Relaxed crystal structures

Fe4SiBi2 (I4/mcm), relaxed in r2SCAN:
{"group": "I4/mcm", "cell": {"a": 10.324, "c": 4.468}, "sites": [["Fe", "16k", 0.0789, 0.1879, 0], ["Si", "4a", 0, 0, 0.25], ["Bi", "8h", 0.1426, 0.6426, 0]]}

Mn8Fe6Si4Bi5 (Cmmm), relaxed in r2SCAN:
{"group": "Cmmm", "cell": {"a": 14.11, "b": 4.714, "c": 11.23}, "sites": [["Fe", "4g", 0.1936, 0, 0], ["Fe", "8o", 0.3921, 0, 0.1078], ["Mn", "8o", 0.3027, 0, 0.3465], ["Mn", "8o", 0.1092, 0, 0.237], ["Si", "8m", 0.25, 0.25, 0.1693], ["Bi", "2a", 0, 0, 0], ["Bi", "4l", 0, 0.5, 0.3175], ["Bi", "4h", 0.141, 0, 0.5]]}

Mn8Ru6Si4Bi5 (Cmmm), relaxed in r2SCAN:
{"group": "Cmmm", "cell": {"a": 14.929, "b": 4.856, "c": 11.119}, "sites": [["Ru", "4g", 0.1817, 0, 0], ["Ru", "8o", 0.3814, 0, 0.1209], ["Mn", "8o", 0.3031, 0, 0.3519], ["Mn", "8o", 0.108, 0, 0.2426], ["Si", "8m", 0.25, 0.25, 0.165], ["Bi", "2a", 0, 0, 0], ["Bi", "4l", 0, 0.5, 0.3117], ["Bi", "4h", 0.1461, 0, 0.5]]}

NaMn3Si3 (P63/m), relaxed in r2SCAN:
{"group": "P6_3/m", "cell": {"a": 7.253, "c": 4.432}, "sites": [["Na", "2c", "1/3", "2/3", 0.25], ["Mn", "6h", 0.2353, 0.2343, 0.25], ["Si", "6h", 0.4557, 0.0812, 0.25]]}

Fe14Si4Te5 (Cmmm), relaxed in r2SCAN:
{"group": "Cmmm", "cell": {"a": 15.058, "b": 4.492, "c": 10.726}, "sites": [["Fe", "4g", 0.1863, 0, 0], ["Fe", "8o", 0.3841, 0, 0.1142], ["Fe", "8o", 0.3021, 0, 0.3565], ["Fe", "8o", 0.118, 0, 0.2457], ["Si", "8m", 0.25, 0.25, 0.1723], ["Te", "2a", 0, 0, 0], ["Te", "4l", 0, 0.5, 0.3019], ["Te", "4h", 0.1443, 0, 0.5]]}

Mn8Co6Si4Bi5 (Cmmm), relaxed in r2SCAN:
{"group": "Cmmm", "cell": {"a": 15.581, "b": 4.743, "c": 10.476}, "sites": [["Co", "4g", 0.1586, 0, 0], ["Co", "8o", 0.3804, 0, 0.1153], ["Mn", "8o", 0.3031, 0, 0.3294], ["Mn", "8o", 0.1141, 0, 0.2364], ["Si", "8m", 0.25, 0.25, 0.1266], ["Bi", "2a", 0, 0, 0], ["Bi", "4l", 0, 0.5, 0.3088], ["Bi", "4h", 0.1558, 0, 0.5]]}

Mn4Fe10Si4Bi5 (Cmmm), relaxed in r2SCAN:
{"group": "Cmmm", "cell": {"a": 14.432, "b": 4.598, "c": 11.173}, "sites": [["Fe", "4g", 0.188, 0, 0], ["Fe", "8o", 0.3912, 0, 0.1103], ["Mn", "8o", 0.3083, 0, 0.3458], ["Fe", "8o", 0.1165, 0, 0.2377], ["Si", "8m", 0.25, 0.25, 0.1658], ["Bi", "2a", 0, 0, 0], ["Bi", "4l", 0, 0.5, 0.3159], ["Bi", "4h", 0.1406, 0, 0.5]]}

Mn4Fe8Ru2Si4Bi5 (Cmmm), relaxed in r2SCAN:
{"group": "Cmmm", "cell": {"a": 14.465, "b": 4.641, "c": 11.237}, "sites": [["Ru", "4g", 0.1821, 0, 0], ["Fe", "8o", 0.3978, 0, 0.1134], ["Mn", "8o", 0.3075, 0, 0.3443], ["Fe", "8o", 0.1156, 0, 0.244], ["Si", "8m", 0.25, 0.25, 0.1657], ["Bi", "2a", 0, 0, 0], ["Bi", "4l", 0, 0.5, 0.3243], ["Bi", "4h", 0.1428, 0, 0.5]]}

W2Mn4Fe8Si4Bi5 (Cmmm), relaxed in r2SCAN:
{"group": "Cmmm", "cell": {"a": 14.518, "b": 4.672, "c": 11.262}, "sites": [["W", "4g", 0.1959, 0, 0], ["Fe", "8o", 0.3803, 0, 0.1097], ["Mn", "8o", 0.3107, 0, 0.3642], ["Fe", "8o", 0.1116, 0, 0.2351], ["Si", "8m", 0.25, 0.25, 0.1897], ["Bi", "2a", 0, 0, 0], ["Bi", "4l", 0, 0.5, 0.3042], ["Bi", "4h", 0.128, 0, 0.5]]}

Re2Mn4Fe8Si4Bi5 (Cmmm), relaxed in r2SCAN:
{"group": "Cmmm", "cell": {"a": 14.247, "b": 4.669, "c": 11.332}, "sites": [["Re", "4g", 0.1901, 0, 0], ["Fe", "8o", 0.3933, 0, 0.1112], ["Mn", "8o", 0.3085, 0, 0.351], ["Fe", "8o", 0.112, 0, 0.2405], ["Si", "8m", 0.25, 0.25, 0.1761], ["Bi", "2a", 0, 0, 0], ["Bi", "4l", 0, 0.5, 0.3193], ["Bi", "4h", 0.1378, 0, 0.5]]}
